Relaxed surfaces of S10Lu2Y9SrZn2 (P4/nmm)

Miller indices refer to the conventional cell with roughly a = 5.6 Å, c = 33.5 Å. A slab's termination, or an adsorbate's site, needn't be the most stable one. Unless it was free, the lattice is the bulk crystal's, which may come from another functional.

A (001) slab with S2Sr2 beyond the crystal's formula (Lu4S22Sr4Y18Zn4), relaxed in r2SCAN:
52
Lattice="5.597 0 0 0 5.597 0 0 0 48.9646" pbc="T T F"
Sr 2.799 0 7.65
Sr 0 2.799 7.61
S 0 0 7.838
S 2.799 2.799 7.838
S 0 2.799 10.53
Lu 0 0 10.581
S 2.799 0 10.55
Lu 2.799 2.799 10.581
S 0 0 13.223
S 2.799 2.799 13.223
Y 2.799 0 13.338
Y 0 2.799 13.295
Y 0 0 16.053
S 2.799 0 16.082
Zn 0 2.799 16.089
Y 2.799 2.799 16.053
Y 2.799 0 18.846
S 0 0 18.863
Y 0 2.799 18.923
S 2.799 2.799 18.863
Y 0 0 21.677
Zn 2.799 0 21.68
S 0 2.799 21.679
Y 2.799 2.799 21.677
Y 0 2.799 24.447
S 0 0 24.482
Y 2.799 0 24.517
S 2.799 2.799 24.482
Y 0 0 27.288
S 2.799 0 27.286
Zn 0 2.799 27.285
Y 2.799 2.799 27.288
Y 2.799 0 30.041
S 0 0 30.101
Y 0 2.799 30.118
S 2.799 2.799 30.101
Y 0 0 32.911
Zn 2.799 0 32.875
S 0 2.799 32.883
Y 2.799 2.799 32.911
Y 0 2.799 35.626
S 0 0 35.741
Y 2.799 0 35.67
S 2.799 2.799 35.741
Lu 0 0 38.383
S 2.799 0 38.434
S 0 2.799 38.415
Lu 2.799 2.799 38.383
S 0 0 41.127
S 2.799 2.799 41.127
Sr 0 2.799 41.315
Sr 2.799 0 41.355

A (001) slab with S2Sr4 beyond the crystal's formula (Lu8S42Sr8Y36Zn8), relaxed in r2SCAN:
102
Lattice="7.9154 0 0 0 7.9154 0 0 0 48.9646" pbc="T T F"
Sr 1.915 2.043 7.623
Sr 6 5.873 7.623
Sr 6 2.042 7.651
Sr 1.916 5.873 7.651
S 0 0 7.847
S 3.958 0 7.799
S 3.958 3.958 7.847
Lu 3.958 0 10.544
S 1.978 1.98 10.54
S 5.937 5.936 10.54
Lu 0 0 10.581
S 5.936 1.978 10.559
Lu 0 3.958 10.629
Lu 3.958 3.958 10.581
S 1.979 5.937 10.559
S 0 0 13.224
S 3.958 0 13.216
S 0 3.958 13.239
S 3.958 3.958 13.225
Y 1.982 1.976 13.292
Y 5.938 1.98 13.336
Y 1.978 5.935 13.336
Y 5.934 5.939 13.292
Y 3.958 0 16.045
Y 0 0 16.056
Zn 1.978 1.979 16.095
S 5.935 1.977 16.079
Y 0 3.958 16.062
Y 3.958 3.958 16.056
S 1.98 5.938 16.079
Zn 5.937 5.936 16.095
Y 5.937 1.979 18.842
Y 1.979 5.936 18.842
S 0 0 18.865
S 3.958 0 18.861
Y 1.979 1.978 18.925
S 0 3.958 18.868
S 3.958 3.958 18.865
Y 5.936 5.937 18.925
Y 0 0 21.675
Y 3.958 0 21.674
S 1.979 1.979 21.68
Zn 5.936 1.979 21.679
Y 0 3.958 21.677
Y 3.958 3.958 21.674
Zn 1.979 5.937 21.679
S 5.937 5.937 21.68
Y 1.979 1.979 24.447
Y 5.937 5.937 24.447
S 0 0 24.483
S 3.958 0 24.482
Y 5.937 1.979 24.518
S 0 3.958 24.483
S 3.958 3.958 24.482
Y 1.979 5.937 24.518
Y 0 0 27.291
Y 3.958 0 27.29
Zn 1.979 1.979 27.285
S 5.937 1.979 27.284
Y 0 3.958 27.29
Y 3.958 3.958 27.288
S 1.979 5.937 27.284
Zn 5.937 5.937 27.285
Y 5.937 1.978 30.04
Y 1.979 5.937 30.04
S 0 0 30.103
S 3.958 0 30.099
Y 1.979 1.979 30.123
S 0 3.958 30.099
S 3.958 3.958 30.096
Y 5.936 5.936 30.123
Y 0 0 32.92
Y 3.958 0 32.908
S 1.977 1.977 32.886
Zn 5.936 1.979 32.87
Y 0 3.958 32.908
Y 3.958 3.958 32.903
Zn 1.979 5.936 32.87
S 5.938 5.938 32.886
Y 1.98 1.98 35.628
Y 5.935 5.935 35.628
S 0 0 35.749
S 3.958 0 35.74
Y 5.939 1.976 35.672
S 0 3.958 35.74
S 3.958 3.958 35.726
Y 1.976 5.939 35.672
Lu 3.958 3.958 38.336
Lu 0 0 38.42
Lu 3.958 0 38.384
S 1.978 1.978 38.406
S 5.936 1.98 38.424
Lu 0 3.958 38.384
S 1.98 5.936 38.424
S 5.937 5.937 38.406
S 3.958 0 41.118
S 0 3.958 41.117
S 0 0 41.166
Sr 2.042 2.042 41.314
Sr 5.873 2.043 41.341
Sr 2.043 5.873 41.341
Sr 5.873 5.873 41.314

A (001) slab with S14Y18Zn4 beyond the crystal's formula (Lu4S34Sr2Y36Zn8), relaxed in r2SCAN:
84
Lattice="5.597 0 0 0 5.597 0 0 0 71.4892" pbc="T T F"
S 0 0 7.574
S 2.799 2.799 7.574
Y 0 2.799 7.841
Y 2.799 0 7.971
Y 0 0 10.55
Y 2.799 2.799 10.55
S 2.799 0 10.609
Zn 0 2.799 10.556
Y 2.799 0 13.326
S 0 0 13.36
Y 0 2.799 13.404
S 2.799 2.799 13.36
Y 0 0 16.168
Zn 2.799 0 16.175
S 0 2.799 16.161
Y 2.799 2.799 16.168
Y 0 2.799 18.933
S 0 0 18.976
Y 2.799 0 19.009
S 2.799 2.799 18.976
Y 0 0 21.781
S 2.799 0 21.775
Zn 0 2.799 21.776
Y 2.799 2.799 21.781
Y 2.799 0 24.531
S 0 0 24.591
Y 0 2.799 24.612
S 2.799 2.799 24.591
Y 0 0 27.4
Zn 2.799 0 27.36
S 0 2.799 27.374
Y 2.799 2.799 27.4
Y 2.799 0 30.149
Y 0 2.799 30.108
S 0 0 30.251
S 2.799 2.799 30.251
Lu 0 0 32.906
S 2.799 0 32.886
S 0 2.799 32.866
Lu 2.799 2.799 32.906
S 0 0 35.745
Sr 0 2.799 35.732
S 2.799 2.799 35.745
Sr 2.799 0 35.757
Lu 0 0 38.584
S 2.799 0 38.624
S 0 2.799 38.604
Lu 2.799 2.799 38.584
S 0 0 41.238
S 2.799 2.799 41.238
Y 0 2.799 41.34
Y 2.799 0 41.381
Y 0 0 44.089
S 2.799 0 44.115
Zn 0 2.799 44.13
Y 2.799 2.799 44.089
S 0 0 46.898
Y 2.799 0 46.877
S 2.799 2.799 46.898
Y 0 2.799 46.958
Y 0 0 49.708
Zn 2.799 0 49.713
S 0 2.799 49.714
Y 2.799 2.799 49.708
S 0 0 52.513
Y 0 2.799 52.48
S 2.799 2.799 52.513
Y 2.799 0 52.556
Y 0 0 55.321
S 2.799 0 55.328
Zn 0 2.799 55.314
Y 2.799 2.799 55.321
S 0 0 58.129
Y 2.799 0 58.085
S 2.799 2.799 58.129
Y 0 2.799 58.163
Y 0 0 60.939
Zn 2.799 0 60.933
S 0 2.799 60.88
Y 2.799 2.799 60.939
Y 0 2.799 63.518
Y 2.799 0 63.648
S 0 0 63.916
S 2.799 2.799 63.916

A (001) slab with S28Y36Zn6 beyond the crystal's formula (Lu8S68Sr4Y72Zn14), relaxed in r2SCAN:
166
Lattice="7.9154 0 0 0 7.9154 0 0 0 71.4892" pbc="T T F"
S 0.026 0.026 7.67
S 3.932 0.026 7.67
S 0.026 3.932 7.67
S 3.932 3.932 7.67
Y 5.937 5.937 7.923
Y 5.937 1.979 8.033
Y 1.979 5.937 8.033
Y 1.979 1.979 8.193
S 5.937 1.979 10.649
Y 3.972 3.972 10.566
Y 7.901 3.972 10.566
S 1.979 5.937 10.649
Zn 5.937 5.937 10.606
Y 3.972 7.901 10.566
Y 7.901 7.901 10.566
Y 5.937 1.979 13.34
Y 1.979 5.937 13.34
S 0.019 0.019 13.357
S 3.939 0.019 13.357
S 0.019 3.939 13.357
S 3.939 3.939 13.357
Y 5.937 5.937 13.402
Y 1.979 1.979 13.456
S 1.979 1.979 16.149
Zn 5.937 1.979 16.189
Y 3.961 3.961 16.177
Y 7.912 3.961 16.177
Zn 1.979 5.937 16.189
S 5.937 5.937 16.155
Y 3.961 7.912 16.177
Y 7.912 7.912 16.177
Y 1.979 1.979 18.921
Y 5.937 5.937 18.924
S 0 0 18.979
S 3.958 0 18.979
Y 5.937 1.979 19.011
S 0 3.958 18.979
S 3.958 3.958 18.979
Y 1.979 5.937 19.011
Y 0 0 21.781
Y 3.958 0 21.781
Zn 1.979 1.979 21.773
S 5.937 1.979 21.773
Y 0 3.958 21.781
Y 3.958 3.958 21.781
S 1.979 5.937 21.773
Zn 5.937 5.937 21.774
Y 5.937 1.979 24.532
Y 1.979 5.937 24.532
S 0 0 24.591
S 3.958 0 24.591
Y 1.979 1.979 24.61
S 0 3.958 24.591
S 3.958 3.958 24.591
Y 5.937 5.937 24.61
Y 0 0 27.401
Y 3.958 0 27.401
S 1.979 1.979 27.373
Zn 5.937 1.979 27.36
Y 0 3.958 27.401
Y 3.958 3.958 27.401
Zn 1.979 5.937 27.36
S 5.937 5.937 27.373
Y 1.979 1.979 30.107
Y 5.937 1.979 30.149
Y 1.979 5.937 30.149
Y 5.937 5.937 30.107
S 0 0 30.253
S 3.958 0 30.253
S 0 3.958 30.253
S 3.958 3.958 30.253
Lu 0 0 32.906
Lu 3.958 0 32.906
S 1.979 1.979 32.865
S 5.937 1.979 32.886
Lu 0 3.957 32.906
Lu 3.958 3.957 32.906
S 1.979 5.937 32.886
S 5.937 5.937 32.865
S 0 0 35.745
S 3.958 0 35.745
Sr 1.979 1.979 35.73
S 0 3.958 35.745
S 3.958 3.958 35.745
Sr 5.937 5.937 35.73
Sr 5.937 1.979 35.759
Sr 1.979 5.937 35.759
Lu 0 0 38.584
Lu 3.958 0 38.584
S 1.979 1.979 38.603
S 5.937 1.979 38.624
Lu 0 3.958 38.584
Lu 3.958 3.958 38.584
S 1.979 5.937 38.624
S 5.937 5.937 38.603
S 0 0 41.237
S 3.958 0 41.237
S 0 3.958 41.237
S 3.958 3.958 41.237
Y 1.979 1.979 41.34
Y 5.937 5.937 41.34
Y 5.937 1.979 41.382
Y 1.979 5.937 41.382
Y 0 0 44.088
Y 3.958 0 44.088
Zn 1.979 1.979 44.129
S 5.937 1.979 44.116
Y 0 3.958 44.088
Y 3.958 3.958 44.088
S 1.979 5.937 44.116
Zn 5.937 5.937 44.129
S 0 0 46.898
S 3.958 0 46.898
Y 5.937 1.979 46.879
S 0 3.958 46.898
S 3.958 3.958 46.898
Y 1.979 5.937 46.88
Y 1.979 1.979 46.957
Y 5.937 5.937 46.957
Y 0 0 49.708
Y 3.958 0 49.708
S 1.979 1.979 49.716
Zn 5.937 1.979 49.715
Y 0 3.958 49.708
Y 3.958 3.958 49.708
Zn 1.979 5.937 49.716
S 5.937 5.937 49.716
S 0 0 52.51
S 3.958 0 52.51
Y 1.979 1.979 52.478
S 0 3.958 52.51
S 3.958 3.958 52.51
Y 5.937 5.937 52.478
Y 5.937 1.979 52.565
Y 1.979 5.937 52.568
Y 3.961 0.003 55.313
Y 7.912 0.003 55.313
Zn 1.979 1.979 55.301
S 5.937 1.979 55.334
Y 3.961 3.954 55.313
Y 7.912 3.954 55.313
S 1.979 5.937 55.34
Zn 5.937 5.937 55.301
Y 1.979 5.937 58.033
Y 1.979 1.979 58.149
Y 5.937 1.979 58.087
S 0.019 3.977 58.132
S 3.939 3.977 58.132
Y 5.937 5.937 58.149
S 0.019 7.897 58.132
S 3.939 7.897 58.132
S 1.979 1.979 60.84
S 5.937 5.937 60.84
Y 3.972 0.014 60.923
Y 7.901 0.014 60.923
Zn 5.937 1.979 60.884
Y 3.972 3.943 60.923
Y 7.901 3.943 60.923
Y 1.979 5.937 63.296
Y 1.979 1.979 63.456
Y 5.937 5.937 63.456
Y 5.937 1.979 63.566
S 0.026 3.983 63.819
S 3.932 3.983 63.819
S 0.026 7.89 63.819
S 3.932 7.89 63.819

A (001) slab with S14Y18Zn2 beyond the crystal's formula (Lu4S34Sr2Y36Zn6), relaxed in r2SCAN:
82
Lattice="5.597 0 0 0 5.597 0 0 0 71.4892" pbc="T T F"
S 0 0 7.726
S 2.799 2.799 7.726
Y 2.799 0 8.096
Y 0 2.799 8.182
Y 0 0 10.583
Y 2.799 2.799 10.583
S 2.799 0 10.7
S 0 0 13.354
Y 2.799 0 13.365
Y 0 2.799 13.45
S 2.799 2.799 13.354
Y 0 0 16.174
Zn 2.799 0 16.201
S 0 2.799 16.155
Y 2.799 2.799 16.174
Y 0 2.799 18.912
S 0 0 18.983
Y 2.799 0 19.017
S 2.799 2.799 18.983
Y 0 0 21.786
S 2.799 0 21.773
Zn 0 2.799 21.775
Y 2.799 2.799 21.786
Y 2.799 0 24.532
S 0 0 24.595
Y 0 2.799 24.607
S 2.799 2.799 24.595
Y 0 0 27.402
Zn 2.799 0 27.36
S 0 2.799 27.375
Y 2.799 2.799 27.402
Y 2.799 0 30.15
Y 0 2.799 30.112
S 0 0 30.252
S 2.799 2.799 30.252
Lu 0 0 32.905
S 2.799 0 32.886
S 0 2.799 32.868
Lu 2.799 2.799 32.905
S 0 0 35.745
Sr 0 2.799 35.732
S 2.799 2.799 35.745
Sr 2.799 0 35.758
Lu 0 0 38.584
S 2.799 0 38.621
S 0 2.799 38.603
Lu 2.799 2.799 38.584
S 0 0 41.237
S 2.799 2.799 41.237
Y 0 2.799 41.339
Y 2.799 0 41.377
Y 0 0 44.087
S 2.799 0 44.114
Zn 0 2.799 44.129
Y 2.799 2.799 44.087
S 0 0 46.894
Y 2.799 0 46.882
S 2.799 2.799 46.894
Y 0 2.799 46.957
Y 0 0 49.704
Zn 2.799 0 49.714
S 0 2.799 49.716
Y 2.799 2.799 49.704
S 0 0 52.506
Y 0 2.799 52.472
S 2.799 2.799 52.506
Y 2.799 0 52.577
Y 0 0 55.315
S 2.799 0 55.334
Zn 0 2.799 55.289
Y 2.799 2.799 55.315
Y 2.799 0 58.039
S 0 0 58.135
Y 0 2.799 58.124
S 2.799 2.799 58.135
S 0 2.799 60.789
Y 0 0 60.906
Y 2.799 2.799 60.906
Y 2.799 0 63.307
Y 0 2.799 63.393
S 0 0 63.763
S 2.799 2.799 63.763
